Relaxed structures from a DFT study of the coincidence interface of Al-terminated θ-CuAl2(001) with Ta-terminated WC-type TaN(0001)

They can include metastable forms and reference structures, such as a clean host or a free molecule. Learned potentials proposed many of the starting structures, and made any amorphous part.

A slab (Al54Cu27N45Ta60), relaxed in r2SCAN with the first 30 atoms held:
186
Lattice="6.0007 6.0007 0 -12.0015 6.0007 0 0 0 32.272" pbc="T T F"
N 0.004 0.004 24.83
N 2.004 2.004 24.83
N -0.796 2.804 24.83
N -3.597 3.604 24.83
N 4.004 4.004 24.83
N -6.397 4.404 24.83
N 1.204 4.804 24.83
N -9.197 5.205 24.83
N -1.596 5.605 24.83
N -4.397 6.405 24.83
N 3.204 6.805 24.83
N -7.197 7.205 24.83
N 0.404 7.605 24.83
N -2.396 8.405 24.83
N -5.197 9.205 24.83
Ta -1.196 1.204 26.272
Ta -3.997 2.004 26.272
Ta 0.804 3.204 26.272
Ta -1.996 4.004 26.272
Ta -4.797 4.804 26.272
Ta 2.804 5.205 26.272
Ta -7.597 5.605 26.272
Ta 0.004 6.005 26.272
Ta -10.397 6.405 26.272
Ta -2.796 6.805 26.272
Ta -5.597 7.605 26.272
Ta -8.397 8.405 26.272
Ta -0.796 8.805 26.272
Ta -3.597 9.605 26.272
Ta -6.397 10.405 26.272
Cu -8.389 5.38 5.638
Cu -5.372 8.397 5.638
Cu 0.632 2.369 5.738
Cu -2.34 5.366 5.669
Cu 3.64 5.377 5.738
Cu 0.642 8.349 5.669
Al -6.332 6.34 6.706
Al -3.342 7.38 6.735
Al -1.372 9.351 6.735
Al -1.368 3.373 6.793
Al -4.34 4.348 6.751
Al -0.359 6.367 6.777
Al -9.365 7.396 6.811
Al 2.635 7.377 6.793
Al -7.388 9.372 6.811
Al -4.401 10.41 6.756
Al -0.377 0.385 6.879
Al 1.624 4.384 6.857
Cu -8.364 5.359 8.009
Cu -5.351 8.371 8.009
Cu 0.615 2.391 8.133
Cu -2.346 5.377 8.065
Cu 3.617 5.393 8.133
Cu 0.632 8.354 8.065
Al -3.255 3.263 9.099
Al -6.308 4.396 9.114
Al -4.388 6.316 9.114
Al -7.459 7.466 9.077
Al -10.437 6.344 9.158
Al -1.395 7.403 9.229
Al -3.277 9.286 9.169
Al -6.336 10.445 9.158
Al -1.4 1.408 9.328
Al 2.652 3.357 9.264
Al -0.336 4.416 9.251
Al 1.592 6.344 9.251
Cu -8.357 5.374 10.423
Cu -5.367 8.365 10.423
Cu -2.341 5.379 10.478
Cu 0.63 8.35 10.478
Cu 0.616 2.411 10.604
Cu 3.597 5.392 10.604
Al -6.243 6.25 11.204
Al -4.262 4.27 11.344
Al -4.546 10.555 11.261
Al -9.262 7.388 11.428
Al -7.38 9.27 11.428
Al 1.448 4.561 11.488
Al -3.422 7.4 11.535
Al -1.391 9.431 11.535
Al -0.377 6.386 11.635
Al -0.425 0.432 11.741
Al -1.451 3.382 11.766
Al 2.627 7.46 11.766
Cu -2.609 5.396 12.993
Cu 0.612 8.617 12.993
Al 0.81 2.56 13.129
Al 3.449 5.198 13.129
Cu -7.868 5.641 13.095
Cu -5.634 7.875 13.095
Cu -10.375 6.158 13.345
Cu -6.151 10.382 13.345
Al -5.246 5.254 13.415
Al -3.527 9.536 13.466
Al -1.647 7.656 13.586
Al -8.365 8.373 13.758
Al -3.641 3.649 15.118
Al -6.689 4.114 15.241
Al 1.502 4.507 15.249
Al -4.106 6.696 15.241
Al -0.012 0.02 15.284
Al -0.816 2.8 15.275
Al -1.526 5.528 15.259
Al -6.826 6.834 15.279
Al 3.209 6.825 15.275
Al 0.481 7.534 15.259
Cu 1.698 1.897 15.363
Cu 4.111 4.311 15.363
Al -9.177 5.409 15.372
Al -5.401 9.185 15.372
Cu -2.61 8.618 15.52
Ta -3.985 1.999 17.535
Ta -1.991 3.992 17.535
Ta -4.8 4.808 17.502
Ta 0.033 5.975 17.534
Ta -8.384 8.392 17.482
Ta -1.184 1.192 17.568
Ta 0.803 3.189 17.601
Ta 2.819 5.205 17.601
Ta -7.589 5.591 17.602
Ta -10.391 6.394 17.612
Ta -2.77 6.785 17.592
Ta -5.583 7.597 17.602
Ta -0.777 8.778 17.592
Ta -3.613 9.621 17.623
Ta -6.387 10.399 17.612
N 2.015 2.014 19.026
N -0.802 2.802 19.039
N -3.605 3.613 19.01
N 3.994 3.993 19.026
N -6.39 4.401 19.036
N 1.208 4.801 19.041
N -1.582 5.595 19.024
N -4.393 6.398 19.036
N 3.206 6.811 19.039
N -7.205 7.213 19.038
N 0.413 7.59 19.024
N -2.405 8.414 19.043
N -0.004 0.012 19.061
N -9.198 5.209 19.074
N -5.201 9.205 19.074
Ta -1.194 1.202 20.483
Ta -3.993 2.001 20.468
Ta 0.808 3.201 20.481
Ta -1.993 4 20.468
Ta -4.79 4.797 20.466
Ta 2.807 5.2 20.481
Ta -7.59 5.601 20.488
Ta 0.01 5.998 20.471
Ta -10.393 6.404 20.491
Ta -2.791 6.798 20.477
Ta -5.593 7.598 20.488
Ta -8.393 8.401 20.468
Ta -0.789 8.799 20.477
Ta -3.591 9.6 20.498
Ta -6.396 10.4 20.491
N 0.003 0.005 21.938
N 2.007 2.005 21.933
N -0.797 2.805 21.931
N -3.595 3.603 21.924
N 4.003 4.001 21.933
N -6.392 4.402 21.93
N 1.205 4.804 21.932
N -9.194 5.205 21.941
N -1.594 5.601 21.927
N -4.394 6.4 21.93
N 3.204 6.805 21.931
N -7.197 7.204 21.935
N 0.407 7.602 21.927
N -2.393 8.401 21.935
N -5.197 9.202 21.941
Ta -1.193 1.201 23.39
Ta -3.992 2 23.385
Ta 0.808 3.2 23.389
Ta -1.992 4 23.385
Ta -4.791 4.799 23.385
Ta 2.808 5.201 23.389
Ta -7.591 5.6 23.391
Ta 0.008 6 23.386
Ta -10.393 6.401 23.392
Ta -2.791 6.799 23.388
Ta -5.592 7.599 23.391
Ta -8.393 8.4 23.388
Ta -0.79 8.8 23.388
Ta -3.591 9.6 23.394
Ta -6.393 10.401 23.392

A slab (Al56Cu28N45Ta60), relaxed in r2SCAN with the first 30 atoms held:
189
Lattice="6.0007 6.0007 0 -12.0015 6.0007 0 0 0 32.272" pbc="T T F"
N 0.002 0.002 24.83
N 2.002 2.002 24.83
N -0.798 2.802 24.83
N -3.598 3.602 24.83
N 4.003 4.003 24.83
N -6.399 4.403 24.83
N 1.202 4.803 24.83
N -9.199 5.203 24.83
N -1.598 5.603 24.83
N -4.399 6.403 24.83
N 3.202 6.803 24.83
N -7.199 7.203 24.83
N 0.402 7.603 24.83
N -2.398 8.403 24.83
N -5.199 9.203 24.83
Ta -1.198 1.202 26.272
Ta -3.998 2.002 26.272
Ta 0.802 3.202 26.272
Ta -1.998 4.003 26.272
Ta -4.799 4.803 26.272
Ta 2.802 5.203 26.272
Ta -7.599 5.603 26.272
Ta 0.002 6.003 26.272
Ta -10.399 6.403 26.272
Ta -2.798 6.803 26.272
Ta -5.599 7.603 26.272
Ta -8.399 8.403 26.272
Ta -0.798 8.803 26.272
Ta -3.598 9.603 26.272
Ta -6.399 10.403 26.272
Cu -0.361 1.635 5.135
Cu -3.385 4.598 5.092
Cu 2.553 4.623 5.093
Cu -6.458 7.615 5.065
Cu -0.442 7.669 5.141
Cu -3.391 10.627 5.188
Al -4.441 6.587 6.128
Al -2.395 2.601 6.214
Al -5.389 3.629 6.217
Al 4.577 5.641 6.211
Al -1.423 5.671 6.225
Al 1.562 6.649 6.208
Al -8.459 8.612 6.178
Al -5.404 9.628 6.211
Al 0.528 3.673 6.252
Al -7.398 5.592 6.269
Al -10.396 6.615 6.313
Al -2.465 8.592 6.3
Cu -6.413 7.632 7.432
Cu -0.42 1.62 7.539
Cu -3.391 4.637 7.482
Cu 2.574 4.637 7.469
Cu -0.422 7.662 7.546
Cu -3.42 10.612 7.599
Al -7.344 9.711 8.545
Al -1.364 3.685 8.618
Al -5.477 5.553 8.565
Al 0.522 5.596 8.609
Al 3.491 6.723 8.63
Al -4.334 8.534 8.628
Al -4.375 2.603 8.661
Al 1.624 2.58 8.671
Al -7.371 3.685 8.72
Al -2.421 6.647 8.703
Al -8.483 6.665 8.69
Al -5.46 11.604 8.728
Cu -6.43 7.602 9.806
Cu -3.408 4.652 9.897
Cu 2.562 4.665 9.89
Cu -0.485 1.637 10.009
Cu -0.438 7.594 9.981
Cu -3.432 10.624 10.042
Al 0.366 3.88 10.823
Al -4.406 6.664 10.826
Al -8.417 8.661 10.827
Al 4.619 5.5 10.869
Al -5.524 9.593 10.929
Al -2.472 2.705 10.984
Al -5.339 3.575 11.04
Al -7.295 5.562 11.01
Al 1.553 6.608 11.018
Al -2.389 8.554 11.046
Al -10.435 6.788 11.053
Al -1.697 5.737 11.432
Cu -6.395 7.677 12.322
Cu -0.306 7.711 12.531
Al -3.557 10.52 12.571
Al -1.081 1.174 12.947
Al 2.886 5.085 13.019
Al -5.345 5.325 13.069
Cu 0.233 5.372 13.1
Al -3.845 7.815 13.118
Cu -6.412 10.551 13.145
Al -3.858 2.088 13.169
Al 0.884 2.98 13.258
Cu -1.779 3.727 13.306
Al -8.534 8.354 13.41
Cu -7.727 5.875 13.486
Cu -10.521 6.56 13.499
Al -6.606 4.362 15.247
Al -1.536 5.597 15.177
Al 0.255 7.642 15.168
Al -5.202 9.234 15.246
Al -3.59 3.717 15.259
Al 1.321 4.7 15.323
Al -9.264 5.293 15.313
Al 5.933 5.95 15.329
Al -4.338 6.502 15.344
Al 3.241 6.712 15.305
Cu -2.436 8.279 15.294
Cu -7.938 10.012 15.303
Cu 1.965 2.084 15.419
Al -0.761 2.727 15.365
Al -7.166 7.311 15.375
Ta -4.801 4.806 17.548
Ta 0.025 5.986 17.539
Ta 2.006 7.996 17.531
Ta -0.791 8.796 17.538
Ta -3.585 9.597 17.54
Ta -1.193 1.184 17.599
Ta 0.805 3.192 17.61
Ta -1.985 3.991 17.565
Ta 2.823 5.19 17.596
Ta -7.596 5.609 17.593
Ta -10.399 6.401 17.595
Ta -2.768 6.783 17.574
Ta -5.584 7.601 17.578
Ta -8.403 8.41 17.599
Ta -6.393 10.385 17.601
N -3.601 3.602 19.02
N -6.401 4.404 19.03
N 1.206 4.802 19.049
N -9.202 5.206 19.042
N -1.587 5.599 19.031
N -4.392 6.403 19.035
N 3.196 6.806 19.047
N 0.402 7.605 19.016
N -2.395 8.403 19.02
N -5.191 9.203 19.043
N -0.004 0.002 19.059
N 2 2.004 19.055
N -0.802 2.802 19.056
N 4.003 4.005 19.059
N -7.202 7.213 19.053
Ta -1.197 1.2 20.49
Ta -3.997 2.001 20.467
Ta 0.805 3.2 20.491
Ta -1.995 4 20.475
Ta -4.793 4.799 20.469
Ta 2.805 5.202 20.488
Ta -7.593 5.599 20.48
Ta 0.007 6.001 20.47
Ta -10.395 6.398 20.488
Ta -2.791 6.799 20.471
Ta -5.591 7.599 20.482
Ta -8.393 8.399 20.49
Ta -0.792 8.8 20.465
Ta -3.591 9.599 20.472
Ta -6.392 10.399 20.489
N 0.003 0.001 21.94
N -0.8 2.804 21.938
N -3.599 3.602 21.927
N 4.004 4.002 21.941
N -6.395 4.4 21.927
N 1.201 4.805 21.937
N -9.196 5.2 21.933
N -1.596 5.603 21.928
N -4.395 6.401 21.929
N 3.2 6.805 21.936
N -7.195 7.201 21.936
N 0.403 7.603 21.925
N -9.998 8.002 21.94
N -2.395 8.402 21.926
N -5.193 9.201 21.934
Ta -1.195 1.199 23.392
Ta -3.995 1.999 23.385
Ta 0.806 3.199 23.392
Ta -1.995 3.999 23.387
Ta -4.793 4.798 23.385
Ta 2.806 5.199 23.391
Ta -7.593 5.597 23.388
Ta 0.006 6 23.386
Ta -10.394 6.398 23.392
Ta -2.793 6.799 23.385
Ta -5.592 7.598 23.389
Ta -8.394 8.398 23.393
Ta -0.793 8.799 23.384
Ta -3.592 9.598 23.387
Ta -6.393 10.398 23.392

A slab (Al50Cu25N45Ta60), relaxed in r2SCAN with the first 30 atoms held:
180
Lattice="6.0007 6.0007 0 -12.0015 6.0007 0 0 0 32.272" pbc="T T F"
N 0 0 24.83
N 2 2 24.83
N -0.8 2.8 24.83
N -3.6 3.6 24.83
N 4 4 24.83
N -6.401 4.401 24.83
N 1.2 4.801 24.83
N -9.201 5.201 24.83
N -1.6 5.601 24.83
N -4.401 6.401 24.83
N 3.2 6.801 24.83
N -7.201 7.201 24.83
N 0.4 7.601 24.83
N -2.4 8.401 24.83
N -5.201 9.201 24.83
Ta 0.4 1.6 26.272
Ta -2.4 2.4 26.272
Ta -5.201 3.2 26.272
Ta 2.4 3.6 26.272
Ta -8.001 4 26.272
Ta -0.4 4.401 26.272
Ta -3.2 5.201 26.272
Ta 4.401 5.601 26.272
Ta -6.001 6.001 26.272
Ta 1.6 6.401 26.272
Ta -8.801 6.801 26.272
Ta -1.2 7.201 26.272
Ta -4 8.001 26.272
Ta -6.801 8.801 26.272
Ta -4.801 10.801 26.272
Cu 0.617 2.714 6.535
Cu 3.634 5.699 6.535
Cu -5.35 2.739 6.635
Cu -8.316 5.683 6.589
Cu -2.34 5.697 6.62
Cu -5.301 8.714 6.593
Al -0.373 0.708 7.626
Al 1.615 4.715 7.634
Al -9.364 7.691 7.63
Al -7.348 9.678 7.632
Al -3.346 1.71 7.695
Al -1.371 3.688 7.729
Al -6.297 6.695 7.7
Al -3.323 7.699 7.727
Al -4.354 10.752 7.702
Al -7.359 3.688 7.773
Al -4.325 4.714 7.781
Al -0.338 6.72 7.754
Cu 0.654 2.707 8.926
Cu 3.631 5.683 8.915
Cu -5.334 2.717 9.023
Cu -8.303 5.728 8.978
Cu -2.319 5.71 9.019
Cu -5.312 8.714 8.978
Al -1.414 1.761 10.033
Al -10.381 6.655 10.037
Al -6.298 10.745 10.035
Al 2.677 3.666 10.067
Al 1.578 6.641 10.122
Al -7.359 7.788 10.1
Al -3.255 9.69 10.134
Al -3.272 3.668 10.197
Al -0.296 4.74 10.156
Al -6.287 4.778 10.176
Al -4.351 6.671 10.16
Al -1.389 7.764 10.177
Cu 0.646 2.717 11.325
Cu 3.616 5.686 11.29
Cu -5.363 2.71 11.409
Cu -2.298 5.725 11.437
Cu -8.337 5.752 11.411
Cu -5.289 8.723 11.361
Al -0.233 0.488 12.211
Al -9.173 7.887 12.279
Al -3.299 1.778 12.478
Al -4.426 4.834 12.462
Al -7.377 3.802 12.609
Al -0.213 6.642 12.574
Al -6.341 6.745 12.554
Al -3.199 7.79 12.55
Al -7.23 9.754 12.567
Al -4.228 10.688 12.617
Al -1.285 3.703 12.682
Al 1.723 4.61 12.718
Cu 0.738 2.165 13.596
Cu 3.868 5.81 13.629
Cu -5.431 2.861 13.818
Cu -5.218 8.672 13.753
Cu -2.342 5.773 13.868
Cu -8.465 6.08 13.93
Al -8.907 8.51 15.08
Al -1.18 1.368 15.232
Al -4.015 4.25 15.173
Al -6.733 4.709 15.186
Al -4.09 6.86 15.181
Al 2.135 7.656 15.228
Al -1.587 8.198 15.155
Al -3.624 9.943 15.243
Al -6.497 10.318 15.241
Cu -1.661 3.879 15.286
Al -10.605 6.417 15.26
Al -6.642 7.368 15.27
Al 2.65 5.134 15.445
Al -0.183 5.986 15.359
Al 0.675 3.401 15.508
Ta -2.422 2.424 17.54
Ta -5.218 3.192 17.511
Ta -5.954 5.998 17.517
Ta -8.781 6.783 17.487
Ta -2.004 9.981 17.546
Ta 0.384 1.599 17.619
Ta 2.391 3.594 17.622
Ta -3.175 5.223 17.563
Ta 4.39 5.62 17.595
Ta 1.579 6.405 17.596
Ta -1.205 7.194 17.637
Ta -4.003 8.055 17.578
Ta -6.845 8.822 17.577
Ta -4.833 10.827 17.555
Ta -0.435 4.422 17.66
N -3.616 3.61 19.009
N -6.392 4.392 19.005
N -9.199 5.203 19.009
N -4.386 6.41 19.025
N 3.196 6.805 19.044
N -7.192 7.184 19.004
N 0.402 7.604 19.049
N -9.986 7.976 19.04
N -5.215 9.209 19.036
N -0.809 2.793 19.063
N 4.001 4.007 19.057
N 1.202 4.792 19.076
N -1.602 5.597 19.084
N 5.993 6 19.054
N -2.403 8.406 19.05
Ta 0.397 1.6 20.489
Ta -2.409 2.404 20.478
Ta -5.205 3.207 20.464
Ta 2.399 3.598 20.495
Ta -8.003 4.008 20.464
Ta -0.406 4.4 20.507
Ta -3.21 5.206 20.478
Ta 4.393 5.605 20.488
Ta -6.002 6.002 20.455
Ta 1.597 6.405 20.493
Ta -8.799 6.798 20.457
Ta -1.206 7.21 20.496
Ta -4.007 8.007 20.473
Ta -6.804 8.8 20.473
Ta -4.804 10.804 20.473
N -0.805 2.797 21.941
N -3.605 3.602 21.929
N -6.402 4.404 21.921
N 1.201 4.8 21.945
N -9.2 5.201 21.923
N -1.606 5.603 21.942
N -4.405 6.402 21.926
N 3.199 6.803 21.938
N -7.2 7.197 21.921
N 0.399 7.606 21.936
N -9.999 7.995 21.934
N -2.404 8.406 21.931
N -5.202 9.202 21.929
N -8 9.999 21.937
N -6.001 11.999 21.935
Ta 0.396 1.603 23.392
Ta -2.407 2.405 23.39
Ta -5.206 3.207 23.385
Ta 2.397 3.603 23.393
Ta -8.005 4.006 23.384
Ta -0.406 4.405 23.396
Ta -3.207 5.206 23.389
Ta 4.396 5.604 23.392
Ta -6.006 6.005 23.381
Ta 1.595 6.406 23.393
Ta -8.804 6.803 23.383
Ta -1.206 7.207 23.392
Ta -4.006 8.006 23.386
Ta -6.804 8.803 23.386
Ta -4.804 10.805 23.386

A slab (Al50Cu25N45Ta60), relaxed in r2SCAN with the first 30 atoms held:
180
Lattice="6.0007 6.0007 0 -12.0015 6.0007 0 0 0 32.272" pbc="T T F"
N 0.003 0.003 24.83
N 2.004 2.004 24.83
N -0.797 2.804 24.83
N -3.597 3.604 24.83
N 4.004 4.004 24.83
N -6.397 4.404 24.83
N 1.204 4.804 24.83
N -9.198 5.204 24.83
N -1.597 5.604 24.83
N -4.397 6.404 24.83
N 3.204 6.804 24.83
N -7.197 7.204 24.83
N 0.404 7.604 24.83
N -2.397 8.405 24.83
N -5.197 9.205 24.83
Ta -1.197 1.204 26.272
Ta -3.997 2.004 26.272
Ta 0.804 3.204 26.272
Ta -1.997 4.004 26.272
Ta -4.797 4.804 26.272
Ta 2.804 5.204 26.272
Ta -7.597 5.604 26.272
Ta 0.003 6.004 26.272
Ta -10.398 6.404 26.272
Ta -2.797 6.804 26.272
Ta -5.597 7.604 26.272
Ta -8.398 8.405 26.272
Ta -0.797 8.805 26.272
Ta -3.597 9.605 26.272
Ta -6.397 10.405 26.272
Cu 0.468 0.528 6.541
Cu 3.479 3.539 6.541
Cu -2.523 3.554 6.618
Cu -5.494 6.501 6.612
Cu 0.454 6.53 6.618
Cu -2.493 9.501 6.612
Al -9.508 7.515 7.605
Al -6.501 8.521 7.642
Al -4.514 10.508 7.642
Al -0.515 2.542 7.687
Al 1.465 4.522 7.687
Al -7.514 5.521 7.712
Al 4.454 5.554 7.662
Al 2.466 7.542 7.732
Al -4.528 4.514 7.752
Al -1.529 5.536 7.77
Al -3.5 7.507 7.752
Al -0.506 8.535 7.752
Cu 0.476 0.509 8.926
Cu 3.498 3.531 8.926
Cu -2.522 3.523 9.009
Cu -5.493 6.512 9.013
Cu 0.484 6.529 9.009
Cu -2.504 9.5 9.013
Al 1.419 2.588 10.023
Al -9.477 5.532 10.008
Al -7.525 7.483 10.008
Al -1.575 1.458 10.089
Al 2.549 5.583 10.089
Al -4.576 8.583 10.149
Al -6.474 10.481 10.125
Al -4.579 2.586 10.172
Al -6.466 4.472 10.166
Al -0.475 4.483 10.162
Al -3.475 5.553 10.194
Al -1.546 7.482 10.194
Cu 0.46 0.509 11.319
Cu 3.498 3.547 11.319
Cu -2.569 3.49 11.419
Cu -5.525 6.542 11.426
Cu 0.518 6.576 11.419
Cu -2.534 9.532 11.426
Al -9.205 7.212 12.075
Al -0.516 2.578 12.413
Al 1.43 4.523 12.413
Al -1.549 5.556 12.466
Al -3.464 7.472 12.488
Al -4.549 4.476 12.632
Al 2.616 7.392 12.562
Al -6.557 8.547 12.56
Al -0.468 8.557 12.632
Al -4.539 10.565 12.56
Al -7.348 5.354 12.71
Al 4.593 5.416 12.785
Cu -11.058 6.921 13.583
Cu -8.914 9.065 13.583
Cu -2.464 3.494 13.883
Cu 0.514 6.471 13.883
Cu -5.453 6.635 13.878
Cu -2.628 9.46 13.878
Al -5.463 9.47 15.052
Al -0.53 2.521 15.221
Al -4.741 2.748 15.239
Al 1.486 4.538 15.221
Al -1.124 5.131 15.178
Al -3.746 5.209 15.196
Al -9.353 5.442 15.202
Al -7.435 7.36 15.202
Al -1.202 7.753 15.196
Al -6.625 4.631 15.267
Al 3.123 6.885 15.317
Al -3.732 7.739 15.253
Al 4.006 4.143 15.416
Al 5.865 6.002 15.416
Cu -9.964 7.971 15.478
Ta -2.006 3.969 17.531
Ta 0.038 6.013 17.531
Ta -2.756 6.763 17.509
Ta -5.576 7.595 17.502
Ta -3.588 9.584 17.502
Ta -1.202 1.199 17.612
Ta 0.794 3.213 17.581
Ta -4.806 4.767 17.585
Ta 2.809 5.209 17.612
Ta -7.62 5.627 17.576
Ta -10.404 6.396 17.615
Ta -8.389 8.411 17.615
Ta -0.76 8.814 17.585
Ta -6.384 10.392 17.59
Ta 2.033 7.975 17.66
N 1.995 2.012 19.048
N -0.804 2.806 19.047
N -6.414 4.421 19.045
N 1.201 4.811 19.047
N -9.21 5.197 19.031
N -1.577 5.584 18.996
N -4.389 6.404 19.004
N -7.19 7.216 19.031
N -2.396 8.397 19.004
N -5.179 9.187 19.008
N -0.001 0.002 19.066
N -3.598 3.612 19.052
N 4.006 4.008 19.066
N 3.208 6.8 19.091
N 0.395 7.605 19.052
Ta -1.191 1.199 20.5
Ta -3.996 2.003 20.501
Ta 0.806 3.202 20.484
Ta -1.992 4.002 20.471
Ta -4.795 4.806 20.474
Ta 2.808 5.199 20.5
Ta -7.595 5.602 20.474
Ta 0.005 6 20.471
Ta -10.393 6.398 20.488
Ta -2.792 6.8 20.453
Ta -5.588 7.599 20.458
Ta -8.392 8.4 20.488
Ta -0.799 8.802 20.474
Ta -3.592 9.595 20.458
Ta -6.39 10.397 20.489
N 2.004 2.003 21.938
N -0.796 2.807 21.937
N -3.596 3.608 21.935
N -6.398 4.405 21.929
N 1.201 4.804 21.937
N -9.195 5.198 21.928
N -1.597 5.605 21.923
N -11.995 6.001 21.941
N -4.394 6.406 21.92
N 3.204 6.804 21.947
N -7.192 7.202 21.928
N 0.399 7.603 21.935
N -2.398 8.401 21.92
N -5.191 9.199 21.924
N -7.994 10.002 21.941
Ta -1.192 1.2 23.395
Ta -3.994 2.001 23.394
Ta 0.808 3.2 23.392
Ta -1.993 4.002 23.387
Ta -4.793 4.801 23.386
Ta 2.808 5.199 23.395
Ta -7.592 5.599 23.386
Ta 0.006 6 23.387
Ta -10.392 6.398 23.391
Ta -2.793 6.8 23.38
Ta -5.591 7.599 23.383
Ta -8.392 8.398 23.391
Ta -0.794 8.801 23.386
Ta -3.592 9.599 23.383
Ta -6.391 10.398 23.391

A slab (Al50Cu25N45Ta60), relaxed in r2SCAN with the first 30 atoms held:
180
Lattice="6.0007 6.0007 0 -12.0015 6.0007 0 0 0 32.272" pbc="T T F"
N 0 0 24.83
N 2 2 24.83
N -0.8 2.8 24.83
N -3.6 3.6 24.83
N 4 4 24.83
N -6.401 4.401 24.83
N 1.2 4.801 24.83
N -9.201 5.201 24.83
N -1.6 5.601 24.83
N -4.401 6.401 24.83
N 3.2 6.801 24.83
N -7.201 7.201 24.83
N 0.4 7.601 24.83
N -2.4 8.401 24.83
N -5.201 9.201 24.83
Ta -1.2 1.2 26.272
Ta -4 2 26.272
Ta 0.8 3.2 26.272
Ta -2 4 26.272
Ta -4.801 4.801 26.272
Ta 2.8 5.201 26.272
Ta -7.601 5.601 26.272
Ta 0 6.001 26.272
Ta -10.401 6.401 26.272
Ta -2.8 6.801 26.272
Ta -5.601 7.601 26.272
Ta -8.401 8.401 26.272
Ta -0.8 8.801 26.272
Ta -3.6 9.601 26.272
Ta -6.401 10.401 26.272
Cu -2.045 2.475 6.605
Cu -10.962 5.499 6.596
Cu -5.019 5.472 6.647
Cu 0.969 5.487 6.571
Cu -7.989 8.5 6.632
Cu -2.045 8.516 6.636
Al -0.017 1.506 7.676
Al 1.988 3.467 7.706
Al -1.071 4.496 7.671
Al -8.956 6.49 7.731
Al 3.002 6.464 7.688
Al -5.989 7.498 7.745
Al -0.064 7.493 7.702
Al -6.979 10.514 7.717
Al -4.033 3.471 7.766
Al -7.034 4.482 7.779
Al -3.02 6.514 7.756
Al -4.018 9.478 7.766
Cu 0.97 5.502 8.927
Cu -2.03 2.497 9.025
Cu -10.979 5.518 8.973
Cu -5.027 5.508 9.025
Cu -7.954 8.53 9.021
Cu -2.03 8.494 9.072
Al 0.012 3.466 10.052
Al 3.074 4.631 10.063
Al -1.134 6.448 10.134
Al 4.979 6.485 10.094
Al -9.997 7.587 10.064
Al 1.927 7.576 10.102
Al -5.985 3.437 10.19
Al -8.984 4.511 10.195
Al -2.988 4.511 10.166
Al -7.059 6.469 10.208
Al -4.058 7.545 10.223
Al -5.884 9.483 10.156
Cu 0.897 5.536 11.275
Cu -10.973 5.522 11.388
Cu -5.015 5.512 11.421
Cu -7.899 8.595 11.404
Cu -1.967 2.434 11.526
Cu -2.055 8.482 11.541
Al 0.394 1.84 12.215
Al -7.133 4.572 12.435
Al 2.174 3.699 12.492
Al -1.233 4.597 12.476
Al -8.926 6.596 12.486
Al -7.088 10.715 12.476
Al -3.934 3.533 12.569
Al 2.611 6.642 12.6
Al -5.884 7.601 12.646
Al -0.042 7.598 12.577
Al -3.12 6.598 12.803
Al -3.93 9.594 12.817
Cu -1.309 0.941 13.574
Cu 0.722 5.426 13.625
Cu -5.215 5.255 13.833
Cu -11.035 5.847 13.775
Cu -7.884 8.727 13.876
Cu -2.92 4.801 14.987
Al -4.842 3.038 15.141
Al 2.207 3.877 15.222
Al -7.001 4.3 15.209
Al -6.807 6.882 15.217
Al -0.971 6.969 15.168
Al -9.334 7.336 15.171
Al -5.612 9.252 15.248
Al 0.166 1.609 15.348
Al -2.332 2.374 15.302
Al -0.453 4.32 15.336
Al -9.525 4.87 15.341
Al 4.553 5.252 15.342
Al -4.263 6.815 15.336
Cu -2.741 8.602 15.32
Al 1.868 6.435 15.395
Ta -4.818 4.817 17.479
Ta -7.655 5.624 17.54
Ta -8.373 8.416 17.545
Ta -0.775 8.78 17.506
Ta -1.202 1.174 17.623
Ta -3.98 1.995 17.582
Ta 0.813 3.179 17.559
Ta -2.009 4.012 17.568
Ta 2.834 5.167 17.595
Ta 0.027 5.971 17.598
Ta -10.414 6.405 17.582
Ta -2.755 6.773 17.553
Ta -5.599 7.603 17.599
Ta -3.61 9.563 17.637
Ta -6.365 10.39 17.635
N -0.806 2.807 19.038
N -3.614 3.615 19.019
N -6.41 4.407 18.987
N 1.207 4.788 19.047
N -9.213 5.196 19.046
N -1.593 5.594 19.042
N -4.394 6.391 19.012
N -7.207 7.203 19.033
N 0.4 7.603 19.027
N -9.984 7.998 19.029
N -2.387 8.39 19.027
N -0.001 0.007 19.072
N 3.189 6.801 19.059
N -5.198 9.194 19.083
N -7.992 9.997 19.059
Ta -1.198 1.2 20.492
Ta -4.002 2.001 20.477
Ta 0.804 3.196 20.48
Ta -2 3.998 20.477
Ta -4.8 4.797 20.451
Ta 2.804 5.195 20.491
Ta -7.597 5.594 20.468
Ta 0.005 5.997 20.48
Ta -10.395 6.397 20.487
Ta -2.795 6.794 20.469
Ta -5.595 7.59 20.486
Ta -8.395 8.393 20.479
Ta -0.795 8.799 20.458
Ta -3.592 9.594 20.493
Ta -6.394 10.396 20.502
N -0.8 2.803 21.934
N -3.603 3.602 21.924
N -6.399 4.398 21.917
N 1.2 4.799 21.934
N -9.197 5.199 21.934
N -1.6 5.6 21.929
N -11.999 6.001 21.942
N -4.398 6.395 21.923
N 3.198 6.802 21.936
N -7.2 7.196 21.93
N 0.399 7.602 21.926
N -9.999 8 21.933
N -2.394 8.397 21.927
N -5.198 9.196 21.941
N -8.001 9.998 21.939
Ta -1.196 1.197 23.393
Ta 0.804 3.196 23.39
Ta -1.997 3.997 23.387
Ta -4.797 4.796 23.381
Ta 2.804 5.196 23.392
Ta -7.595 5.595 23.386
Ta 0.004 5.997 23.388
Ta -10.395 6.396 23.392
Ta -2.796 6.796 23.386
Ta -5.595 7.594 23.39
Ta 2.003 7.998 23.387
Ta -8.396 8.395 23.39
Ta -0.795 8.797 23.383
Ta -3.594 9.595 23.392
Ta -6.396 10.396 23.396
